Relaxed crystal structures

UMn2Ge2 (I4/mmm), relaxed in r2SCAN:
{"group": "I4/mmm", "cell": {"a": 4.073, "c": 11.005}, "sites": [["U", "2a", 0, 0, 0], ["Mn", "4d", 0, 0.5, 0.25], ["Ge", "4e", 0, 0, 0.3841]]}

GdMnGe (P4/nmm), relaxed in r2SCAN:
{"group": "P4/nmm", "origin": 2, "cell": {"a": 4.084, "c": 7.374}, "sites": [["Gd", "2c", 0.25, 0.25, 0.3439], ["Mn", "2a", 0.75, 0.25, 0], ["Ge", "2c", 0.25, 0.25, 0.7794]]}
